Relaxed point defects in Ag2SnTe2S (Cmc21)

Each is one defect in a periodic cell, named by the atoms that it adds and removes. Nearby atoms may have rearranged, and its site needn't be the most stable one. Unless it was free, the lattice is the bulk crystal's, which may come from another functional.

Ag in place of one S atom (Ag17S7Sn8Te16, charge +1), relaxed in r2SCAN+rVV10:
48
Lattice="0 -7.5021 7.0838 0 -7.5021 -7.0838 13.3506 0 0" pbc="T T T"
Sn 13.326 -5.087 -3.745
Ag 2.026 -8.685 -3.519
Sn 6.67 -8.647 -3.545
Ag 11.313 -8.686 -3.433
Ag 8.715 -5.053 -3.436
Ag 4.683 -5.022 -3.401
S 0.014 -9.96 -2.69
Te 4.422 -9.9 -2.687
Te 8.923 -9.918 -2.701
S 6.692 -6.346 -2.575
Te 2.253 -6.151 -2.589
S 0.023 -2.76 -2.601
Te 11.104 -6.148 -2.512
Ag 10.834 -13.954 -0.3
Ag 2.465 -13.888 -0.347
Sn 13.342 -10.397 -0.148
Sn 13.346 -2.588 -0.12
Sn 6.655 -13.782 0.03
Ag 4.722 -9.863 0.049
Ag 8.673 -9.832 0.036
Sn 6.679 -6.284 -0.023
Ag 4.697 -2.363 0.038
Ag 8.665 -2.352 0.002
Ag 1.944 -6.206 0.13
Ag 11.369 -6.219 0.221
Ag 13.308 -13.019 0.59
Te 2.161 -8.896 0.691
Te 11.198 -8.898 0.789
Te 4.423 -5.02 0.8
Te 8.912 -4.986 0.845
Te 2.204 -1.284 0.844
Te 4.42 -12.475 0.924
Te 8.888 -12.457 0.897
Te 11.15 -1.324 0.91
S 6.686 -8.567 0.986
S 0.002 -4.827 0.993
S 6.679 -1.087 0.983
Ag 1.871 -8.91 3.408
Ag 11.512 -8.882 3.517
Ag 4.806 -4.981 3.517
Sn 0.022 -4.765 3.522
Sn 6.677 -8.647 3.557
Ag 8.552 -5.01 3.562
Te 2.27 -6.219 4.067
Te 11.114 -6.171 4.129
Te 4.389 -9.852 4.383
Te 8.964 -9.88 4.356
S 6.666 -6.347 4.569

Ag in place of one S atom (Ag17S7Sn8Te16, charge -1), relaxed in r2SCAN+rVV10:
48
Lattice="0 -7.5021 7.0838 0 -7.5021 -7.0838 13.3506 0 0" pbc="T T T"
Sn 13.277 -4.9 -3.825
Sn 6.677 -8.625 -3.531
Ag 1.931 -8.604 -3.44
Ag 11.433 -8.582 -3.374
Ag 4.568 -5.081 -3.432
Ag 8.808 -5.14 -3.44
S 0.013 -10.07 -2.666
Te 4.402 -9.826 -2.675
Te 8.954 -9.827 -2.684
S 6.673 -6.298 -2.601
Te 2.134 -6.034 -2.537
Te 11.179 -6.051 -2.396
Ag 10.806 -13.734 -0.485
Ag 2.461 -13.582 -0.443
Sn 0.085 -11.014 -0.144
Sn 0.012 -2.507 -0.106
Sn 6.682 -13.805 0.044
Sn 6.681 -6.162 -0.04
Ag 4.7 -9.699 0.08
Ag 8.725 -9.702 0.07
Ag 1.763 -6.519 0.14
Ag 4.57 -2.352 0.115
Ag 8.777 -2.336 0.075
Ag 11.496 -6.592 0.298
Ag 13.309 -13.756 0.748
Te 4.314 -5.068 0.746
Te 11.374 -9.298 0.821
Te 2.053 -9.182 0.762
Te 9.005 -5.028 0.818
Te 4.502 -12.401 0.883
Te 8.87 -12.4 0.876
S 13.339 -4.786 0.892
Te 11.24 -1.071 0.918
Te 2.126 -1.025 0.852
S 6.707 -8.463 0.994
S 6.676 -1.132 0.988
Ag 4.825 -4.872 3.449
Sn 0.035 -4.77 3.399
Ag 1.957 -8.926 3.491
Ag 11.389 -8.883 3.546
Ag 8.482 -4.888 3.524
Sn 6.683 -8.578 3.565
Te 11.078 -6.147 3.928
Te 2.3 -6.192 3.956
Te 4.441 -9.877 4.417
Te 8.917 -9.912 4.386
S 0.002 -10.12 4.525
S 6.649 -6.281 4.57

Ag in place of one Te atom (Ag17S8Sn8Te15, charge +1), loosely relaxed in r2SCAN+rVV10:
48
Lattice="0 -7.5021 7.0838 0 -7.5021 -7.0838 13.3506 0 0" pbc="T T T"
Ag 2.605 -6.407 -4.492
Ag 1.958 -9.109 -3.674
Ag 5.137 -4.852 -3.665
Ag 8.578 -5.037 -3.566
Sn 6.717 -8.697 -3.54
Ag 11.34 -8.666 -3.487
Sn 0.349 -5.19 -3.515
Te 11.18 -6.023 -2.815
Te 8.955 -9.986 -2.725
S 13.28 -10.091 -2.597
Te 4.415 -9.85 -2.65
S 0.131 -2.777 -2.553
S 6.709 -6.406 -2.54
Ag 11.34 -13.744 -0.06
Ag 1.627 -13.626 -0.135
Ag 11.35 -6.188 -0.1
Sn 13.32 -2.547 -0.055
Ag 4.8 -2.388 -0.059
Sn 6.656 -13.856 -0.003
Sn 13.25 -10.079 -0.032
Ag 8.633 -9.92 0.002
Sn 6.655 -6.314 0.013
Ag 8.629 -2.449 -0.03
Ag 4.801 -9.902 0.06
Ag 1.933 -6.232 0.574
Te 2.238 -8.897 0.701
Te 2.279 -1.244 0.736
Te 4.344 -12.576 0.805
Te 8.896 -12.557 0.805
Te 8.907 -5.054 0.817
Te 4.388 -5.003 0.752
Te 11.081 -1.327 0.85
Te 11.061 -8.754 0.861
S 13.159 -12.325 0.979
S 6.698 -8.597 1.024
S 13.268 -4.835 0.957
S 6.702 -1.13 0.993
Ag 1.84 -8.772 3.433
Ag 8.574 -5.105 3.544
Ag 4.681 -4.96 3.514
Sn 13.256 -4.902 3.522
Ag 11.563 -8.939 3.572
Sn 6.667 -8.663 3.577
Te 4.352 -9.899 4.322
Te 8.951 -9.911 4.338
Te 11.053 -6.278 4.303
Te 2.207 -6.16 4.289
S 6.582 -6.348 4.529

Ag in place of one Sn atom (Ag17S8Sn7Te16, charge -3), loosely relaxed in r2SCAN+rVV10:
48
Lattice="0 -7.5021 7.0838 0 -7.5021 -7.0838 13.3506 0 0" pbc="T T T"
Ag 13.244 -4.749 -3.819
Sn 6.682 -8.702 -3.563
Ag 11.378 -8.668 -3.47
Ag 8.757 -5.179 -3.511
Ag 1.994 -8.592 -3.449
Ag 4.672 -5.282 -3.425
Te 2.136 -5.977 -2.783
Te 8.932 -9.958 -2.731
Te 4.421 -9.915 -2.7
Te 11.158 -6.094 -2.678
S 0.026 -10.049 -2.647
S 6.728 -6.415 -2.565
Ag 11.424 -13.763 -0.071
Ag 1.935 -13.738 -0.092
Sn 13.336 -10.178 -0.09
Ag 1.946 -6.242 -0.101
Sn 0.002 -2.532 -0.132
Sn 6.678 -13.813 0.009
Ag 8.643 -9.948 0.009
Sn 6.651 -6.368 -0.017
Ag 11.449 -6.265 0.003
Ag 8.66 -2.468 -0.04
Ag 4.674 -2.42 -0.034
Ag 4.644 -10.031 0.058
Te 8.958 -12.596 0.822
S 0.001 -12.405 0.786
Te 2.202 -8.835 0.824
Te 4.413 -5.082 0.803
Te 8.918 -5.124 0.788
Te 4.399 -12.666 0.91
Te 11.125 -8.873 0.88
S 0.014 -4.839 0.932
Te 2.237 -1.313 0.879
Te 11.1 -1.339 0.869
S 6.679 -1.155 0.944
S 6.642 -8.67 0.954
Sn 6.67 -8.703 3.548
Ag 4.78 -5.014 3.517
Ag 8.516 -5.045 3.486
Sn 0.014 -4.839 3.458
Ag 1.972 -8.83 3.588
Ag 11.409 -8.751 3.65
Te 4.433 -10.042 4.306
Te 8.938 -10 4.301
Te 2.276 -6.143 4.27
Te 11.07 -6.068 4.285
S 0 -10.033 4.545
S 6.649 -6.373 4.555

Ag in place of one Sn atom (Ag17S8Sn7Te16, charge -1, atomic moments summing to 1.4 μB), relaxed in r2SCAN+rVV10:
48
Lattice="0 -7.5021 7.0838 0 -7.5021 -7.0838 13.3506 0 0" pbc="T T T"
Ag 13.322 -4.76 -3.758
Sn 6.677 -8.681 -3.557
Ag 2.012 -8.727 -3.533
Ag 11.366 -8.721 -3.5
Ag 8.741 -5.158 -3.493
Ag 4.629 -5.114 -3.438
Te 2.126 -6.121 -2.779
Te 4.424 -9.937 -2.7
Te 8.933 -9.932 -2.699
Te 11.216 -6.129 -2.706
S 0.014 -10.059 -2.649
S 6.678 -6.372 -2.583
Ag 1.909 -13.726 -0.086
Sn 13.344 -10.154 -0.081
Ag 1.922 -6.209 -0.096
Sn 13.348 -2.541 -0.098
Sn 6.673 -13.831 0.004
Ag 11.454 -13.745 -0.031
Ag 4.665 -10.02 0.049
Ag 8.661 -9.977 0.045
Sn 6.67 -6.352 -0.013
Ag 11.424 -6.241 -0.017
Ag 4.714 -2.461 -0.008
Ag 8.647 -2.459 -0.026
Te 8.962 -12.62 0.832
S 0.014 -12.382 0.836
Te 2.218 -8.81 0.796
Te 4.405 -5.101 0.804
Te 8.935 -5.093 0.799
Te 2.259 -1.313 0.809
Te 11.091 -1.33 0.846
Te 4.391 -12.646 0.878
Te 11.122 -8.842 0.851
S 13.349 -4.853 0.928
S 6.658 -8.663 0.959
S 6.682 -1.148 0.967
Ag 1.851 -8.794 3.53
Sn 6.671 -8.729 3.525
Ag 4.771 -5.052 3.53
Ag 8.559 -5.029 3.517
Sn 0.003 -4.862 3.465
Ag 11.445 -8.737 3.598
Te 8.959 -9.967 4.324
Te 4.372 -9.921 4.341
Te 2.263 -6.159 4.279
Te 11.079 -6.101 4.328
S 6.681 -6.416 4.52
S 13.326 -10.089 4.551

Ag in place of one Sn atom (Ag17S8Sn7Te16, charge -2, atomic moments summing to 0.7 μB), relaxed in r2SCAN+rVV10:
48
Lattice="0 -7.5021 7.0838 0 -7.5021 -7.0838 13.3506 0 0" pbc="T T T"
Ag 13.305 -4.701 -3.831
Sn 6.683 -8.684 -3.557
Ag 2.013 -8.659 -3.477
Ag 11.379 -8.691 -3.456
Ag 4.617 -5.205 -3.47
Ag 8.786 -5.192 -3.499
Te 8.93 -9.95 -2.726
Te 4.431 -9.934 -2.711
Te 2.075 -6.059 -2.75
Te 11.267 -6.107 -2.678
S 0.028 -10.067 -2.642
S 6.693 -6.371 -2.581
Ag 1.927 -13.75 -0.102
Sn 13.338 -10.167 -0.089
Ag 1.918 -6.224 -0.061
Sn 13.348 -2.531 -0.109
Sn 6.677 -13.838 0.004
Ag 11.426 -13.765 -0.044
Ag 4.653 -10.01 0.041
Ag 8.655 -9.953 0.015
Sn 6.67 -6.361 -0.019
Ag 11.456 -6.26 0.012
Ag 8.669 -2.455 -0.032
Ag 4.689 -2.435 -0.01
Te 8.954 -12.607 0.824
S 0.01 -12.401 0.787
Te 2.209 -8.834 0.817
Te 4.408 -5.099 0.779
Te 8.943 -5.107 0.771
Te 4.392 -12.654 0.861
Te 11.121 -8.869 0.876
Te 2.248 -1.322 0.854
Te 11.098 -1.342 0.878
S 6.649 -8.67 0.959
S 0.002 -4.837 0.954
S 6.686 -1.162 0.963
Sn 6.663 -8.718 3.533
Ag 4.766 -5.036 3.5
Ag 8.526 -5.042 3.479
Sn 0.008 -4.86 3.479
Ag 1.919 -8.832 3.565
Ag 11.402 -8.717 3.634
Te 4.403 -9.983 4.333
Te 8.939 -9.977 4.313
Te 2.272 -6.158 4.266
Te 11.06 -6.058 4.317
S 6.659 -6.402 4.526
S 13.313 -10.026 4.562

Sn in place of one S atom (Ag16S7Sn9Te16, charge -2), loosely relaxed in r2SCAN+rVV10:
48
Lattice="0 -7.5021 7.0838 0 -7.5021 -7.0838 13.3506 0 0" pbc="T T T"
S 6.693 -8.307 -6.027
Sn 13.333 -4.844 -3.731
Ag 1.978 -8.638 -3.573
Sn 6.676 -8.616 -3.561
Ag 11.362 -8.593 -3.524
Ag 4.641 -5.077 -3.487
Ag 8.752 -5.076 -3.469
Te 4.417 -9.913 -2.787
Te 8.936 -9.925 -2.793
S 0.001 -9.972 -2.676
S 6.683 -6.312 -2.608
Te 2.171 -6.102 -2.588
Te 11.181 -6.078 -2.508
Ag 2.294 -14.15 -0.262
Ag 11.037 -14.251 -0.133
Sn 13.297 -10.241 -0.095
Ag 8.796 -9.94 -0.055
Sn 6.683 -6.448 -0.063
Ag 8.245 -2.43 -0.081
Ag 4.555 -9.938 -0.037
Sn 0.008 -2.605 -0.039
Ag 5.112 -2.401 -0.044
Sn 6.681 -13.355 0.11
Ag 2.001 -6.138 0.132
Ag 11.409 -6.102 0.214
Sn 13.339 -12.989 0.563
S 6.68 -8.785 0.73
Te 2.131 -8.789 0.789
Te 4.523 -5.023 0.769
Te 8.842 -5.04 0.807
Te 2.381 -1.626 0.83
Te 4.125 -12.507 0.907
Te 9.244 -12.494 0.919
Te 11.17 -8.746 0.854
Te 10.965 -1.736 0.892
S 0.048 -4.848 1.068
Sn 6.637 -8.576 3.388
Ag 1.96 -8.884 3.534
Ag 4.967 -5.013 3.493
Ag 8.369 -5.026 3.504
Ag 11.348 -8.745 3.61
Sn 0.05 -4.807 3.59
Te 2.353 -6.149 4.143
Te 8.862 -9.902 4.347
Te 11.064 -6.033 4.287
Te 4.443 -9.922 4.393
S 13.314 -10.085 4.54
S 6.674 -6.421 4.695

Sn in place of one Ag atom (Ag15S8Sn9Te16, charge +3), loosely relaxed in r2SCAN+rVV10:
48
Lattice="0 -7.5021 7.0838 0 -7.5021 -7.0838 13.3506 0 0" pbc="T T T"
Ag 1.951 -8.727 -3.588
Ag 8.549 -5.015 -3.57
Sn 6.681 -8.671 -3.542
Ag 11.398 -8.733 -3.511
Sn 13.332 -4.958 -3.502
Ag 4.7 -5.048 -3.42
Te 4.374 -9.885 -2.758
Te 8.94 -9.94 -2.779
Te 2.251 -6.177 -2.692
Te 11.033 -6.126 -2.706
S 0.016 -10.064 -2.622
S 6.666 -6.371 -2.567
Sn 6.768 -13.924 -0.104
Sn 13.343 -10.01 -0.079
Ag 8.577 -9.94 -0.072
Ag 4.902 -2.562 -0.075
Sn 13.223 -2.592 -0.067
Sn 2.08 -13.755 -0.044
Ag 4.683 -9.894 -0.046
Sn 6.678 -6.35 -0.025
Ag 11.458 -6.261 0.012
Ag 1.949 -6.229 0.038
Ag 8.552 -2.508 -0.042
Ag 11.382 -13.759 0.058
Te 8.91 -12.535 0.802
Te 11.059 -8.889 0.826
Te 8.969 -5.125 0.769
Te 2.31 -1.444 0.769
Te 4.498 -12.55 0.884
S 0.032 -12.412 0.904
Te 2.252 -8.836 0.852
S 6.648 -8.656 0.932
Te 4.407 -5.094 0.851
Te 11.019 -1.362 0.868
S 0.029 -4.861 0.982
S 6.681 -1.14 0.979
Ag 11.412 -8.755 3.536
Sn 6.701 -8.699 3.482
Ag 4.871 -4.958 3.541
Ag 8.611 -5.047 3.479
Sn 13.205 -4.848 3.517
Ag 1.916 -8.829 3.57
Te 2.268 -6.134 4.22
Te 4.416 -9.904 4.322
Te 8.961 -9.92 4.34
Te 11.041 -6.176 4.417
S 13.327 -10.118 4.501
S 6.693 -6.391 4.469

Sn in place of one Ag atom (Ag15S8Sn9Te16, charge +1), loosely relaxed in r2SCAN+rVV10:
48
Lattice="0 -7.5021 7.0838 0 -7.5021 -7.0838 13.3506 0 0" pbc="T T T"
Ag 1.962 -8.743 -3.709
Ag 8.605 -5.087 -3.576
Sn 6.7 -8.665 -3.544
Ag 4.674 -5.094 -3.545
Sn 13.249 -4.835 -3.544
Ag 11.477 -8.779 -3.45
Te 8.969 -9.924 -2.761
Te 2.167 -6.164 -2.808
Te 4.405 -9.885 -2.747
Te 11.05 -6.159 -2.682
S 0.08 -10.095 -2.553
S 6.656 -6.366 -2.591
Ag 5.208 -2.589 -0.184
Sn 6.705 -13.853 -0.087
Ag 8.676 -2.438 -0.081
Ag 11.313 -13.78 0.014
Ag 4.637 -10.008 -0.023
Ag 8.653 -9.905 -0.043
Sn 13.252 -9.896 0.003
Sn 6.671 -6.393 -0.035
Ag 1.954 -6.24 -0.04
Ag 11.374 -6.019 0.023
Sn 13.334 -2.653 0.019
Sn 1.813 -14.005 0.139
Te 4.436 -5.089 0.746
Te 2.485 -1.802 0.726
Te 4.369 -12.685 0.785
Te 8.907 -12.524 0.79
Te 11.002 -8.628 0.817
Te 8.868 -5.039 0.817
Te 2.237 -8.83 0.854
S 6.624 -8.711 0.911
Te 11.127 -1.35 0.907
S 0.027 -4.926 1.041
S 6.801 -1.088 0.983
S 12.952 -12.121 1.061
Ag 4.884 -4.949 3.445
Ag 11.402 -8.757 3.525
Sn 6.704 -8.71 3.457
Ag 8.588 -5.035 3.534
Ag 1.918 -8.795 3.589
Sn 13.344 -4.905 3.597
Te 8.964 -9.959 4.293
Te 4.435 -9.941 4.295
Te 2.351 -6.148 4.324
Te 11.076 -6.143 4.385
S 6.672 -6.41 4.467
S 13.314 -10.067 4.559
